Relaxed structures from a DFT study of these cases:
- interstitial N in V (Im-3m)
- a neutral V vacancy in V (Im-3m)
- N trapped at a vacancy in V (Im-3m)
- N migration by the interstitial mechanism in V (Im-3m)

They can include metastable forms, forms that only their symmetry keeps from distorting, and reference structures, such as a clean host or a free molecule. Many lattices were held, and may come from another functional. Learned potentials proposed many of the starting structures, and made any amorphous part.

A supercell (1 N and 108 V atoms), relaxed in r2SCAN:
109
Lattice="8.9551 -8.9551 0 0 8.9551 -8.9551 8.9551 0 8.9551" pbc="T T T"
V 8.955 0.065 -8.889
V 7.056 1.496 -7.463
N 8.954 1.494 -7.461
V 4.434 4.492 -7.472
V 1.524 7.462 -7.458
V 8.957 -2.952 -5.966
V 8.957 0.063 -6.03
V 2.986 5.973 -5.972
V 5.976 5.961 -5.972
V 5.879 3.029 -5.936
V 3.075 8.909 -5.922
V 7.461 -1.49 -4.478
V 10.454 -1.497 -4.472
V 4.436 1.497 -4.471
V 7.432 1.493 -4.477
V 10.479 1.49 -4.474
V 1.481 4.484 -4.47
V 4.468 4.474 -4.473
V 7.461 4.477 -4.475
V 4.497 7.453 -4.467
V 5.973 -2.979 -2.991
V 8.956 -2.985 -2.984
V 2.981 0.01 -2.979
V 5.973 0.009 -2.991
V 8.956 -0.003 -3.015
V 11.941 0.002 -2.986
V 14.931 0.002 -2.973
V 2.982 2.976 -2.975
V 5.975 2.975 -2.987
V 8.955 2.99 -3.017
V 2.984 5.963 -2.978
V 5.977 5.963 -2.977
V 8.955 -5.967 -2.95
V 7.458 -4.473 -1.496
V 10.451 -4.479 -1.489
V 4.488 -1.489 -1.495
V 7.476 -1.498 -1.497
V 10.436 -1.498 -1.497
V 13.423 -1.496 -1.488
V 1.523 1.493 -1.488
V 4.519 1.489 -1.494
V 7.49 1.491 -1.518
V 10.419 1.497 -1.523
V 13.388 1.503 -1.504
V 4.492 4.471 -1.485
V 7.474 4.482 -1.495
V 10.432 4.489 -1.503
V 7.46 7.461 -1.49
V 2.981 -2.974 0.002
V 5.97 -2.987 0.002
V 8.955 -3.017 -0.002
V 11.938 -2.993 0.01
V 14.93 -2.981 0.011
V 3.076 -0.042 -0.03
V 6.026 -0.018 -0.007
V 8.955 -0.006 -0.005
V 11.884 -0.009 -0.017
V 14.834 -0.032 -0.041
V 3.079 3.021 -0.033
V 6.027 2.993 -0.006
V 8.952 2.994 -0.006
V 11.879 3.01 -0.022
V 8.955 6.005 -0.004
V 8.953 -6.031 0.064
V 10.854 -7.465 1.498
V 7.432 -4.475 1.491
V 10.479 -4.479 1.494
V 13.474 -4.473 1.497
V 4.522 -1.505 1.504
V 7.491 -1.525 1.498
V 10.421 -1.519 1.492
V 13.392 -1.496 1.49
V 16.387 -1.489 1.494
V 4.604 1.483 1.505
V 7.483 1.489 1.499
V 10.427 1.498 1.491
V 13.306 1.503 1.485
V 7.49 4.506 1.496
V 10.42 4.512 1.489
V 8.955 -6.033 2.924
V 12.031 -5.937 3.03
V 8.956 -3.018 2.991
V 11.937 -2.988 2.975
V 14.929 -2.977 2.976
V 6.032 -0.023 3.011
V 8.959 -0.007 2.995
V 11.883 -0.007 2.994
V 14.831 -0.035 3.023
V 6.026 2.994 3.006
V 8.955 2.993 2.994
V 11.884 3.005 2.996
V 13.477 -7.473 4.493
V 10.451 -4.475 4.478
V 13.444 -4.474 4.475
V 16.431 -4.471 4.484
V 7.48 -1.504 4.49
V 10.437 -1.496 4.482
V 13.419 -1.486 4.472
V 7.491 1.488 4.513
V 10.421 1.495 4.508
V 11.936 -5.972 5.962
V 14.925 -5.972 5.974
V 8.956 -2.985 5.971
V 11.935 -2.978 5.963
V 8.956 -0.004 6.007
V 16.387 -7.459 7.464
V 13.415 -4.468 7.453
V 10.451 -1.491 7.462
V 14.835 -5.923 8.91

A supercell (1 N and 107 V atoms), relaxed in r2SCAN:
108
Lattice="8.9551 -8.9551 0 0 8.9551 -8.9551 8.9551 0 8.9551" pbc="T T T"
V 1.377 7.485 -7.578
V 7.506 1.473 -7.519
V 4.49 4.476 -7.461
V 6.004 0.027 -5.998
V 2.999 2.981 -5.956
V 5.985 2.996 -5.979
V 2.991 5.983 -5.964
V 8.954 -0.011 -5.908
V 7.45 -1.502 -4.503
V 10.46 -1.499 -4.504
V 4.484 1.516 -4.471
V 7.46 1.498 -4.495
V 10.449 1.502 -4.504
V 1.494 4.475 -4.466
V 4.483 4.501 -4.473
V 7.463 4.48 -4.485
V 4.478 7.499 -4.477
V 8.95 -5.985 -2.963
V 5.962 -2.969 -2.993
V 8.951 -2.983 -3
V 11.946 -2.968 -2.993
V 2.957 0.028 -2.951
V 5.967 0 -2.988
V 8.957 -0.03 -3.008
V 11.942 0.005 -2.991
V 8.955 2.939 -3.006
V 2.977 2.996 -2.97
V 5.967 2.986 -2.988
V 8.952 5.943 -2.98
V 5.969 5.989 -2.986
V 7.445 -4.475 -1.51
V 10.455 -4.475 -1.507
V 4.452 -1.501 -1.506
V 7.461 -1.503 -1.494
V 10.45 -1.507 -1.491
V 13.459 -1.495 -1.507
V 7.457 1.433 -1.498
V 10.46 1.437 -1.503
V 4.46 1.499 -1.495
V 13.454 1.506 -1.501
V 7.417 4.393 -1.539
V 10.498 4.397 -1.538
V 4.471 4.481 -1.493
V 1.437 1.473 -1.45
V 7.584 7.501 -1.371
V 5.992 -5.985 -0.005
V 11.909 -5.992 -0.005
V 8.95 -5.888 -0.006
V 5.955 -2.983 -0.004
V 8.952 -2.99 -0.004
V 11.954 -2.982 -0.004
V 3.048 -0.011 -0.001
V 5.947 -0.03 0.002
V 8.96 -0.036 0.004
V 11.968 -0.025 0.001
V 14.863 -0.011 0.001
V 5.95 2.939 -0.001
V 8.963 2.865 0.007
V 11.964 2.936 0.006
V 8.956 5.513 0.001
V 5.976 5.943 -0.003
V 11.938 5.94 0.004
N 8.959 7.485 0.002
V 10.404 -7.484 1.448
V 16.541 -1.469 1.374
V 7.449 -4.475 1.5
V 10.451 -4.472 1.495
V 13.42 -4.473 1.484
V 4.451 -1.499 1.505
V 7.465 -1.507 1.495
V 10.447 -1.504 1.491
V 13.458 -1.498 1.503
V 7.453 1.437 1.505
V 10.469 1.431 1.514
V 4.451 1.503 1.494
V 13.46 1.499 1.504
V 7.418 4.397 1.542
V 10.502 4.396 1.546
V 11.909 -8.927 2.954
V 8.95 -5.992 2.953
V 14.917 -5.967 2.986
V 11.918 -5.949 2.963
V 5.963 -2.969 2.991
V 8.952 -2.982 2.999
V 11.941 -2.968 2.986
V 14.918 -2.969 2.984
V 5.965 0.005 2.987
V 8.957 -0.026 3.013
V 11.95 -0.003 2.995
V 8.962 2.936 3.009
V 8.959 5.94 2.983
V 13.424 -7.428 4.469
V 10.439 -4.473 4.465
V 16.416 -4.474 4.48
V 13.424 -4.449 4.469
V 7.448 -1.496 4.503
V 10.458 -1.498 4.503
V 13.432 -1.464 4.477
V 7.455 1.505 4.499
V 10.459 1.499 4.505
V 8.956 -0.011 5.908
V 14.95 -8.918 5.995
V 11.941 -5.966 5.962
V 14.929 -5.953 5.974
V 11.939 -2.969 5.963
V 16.455 -7.478 7.5
V 13.435 -4.473 7.461
V 10.331 -1.468 7.585
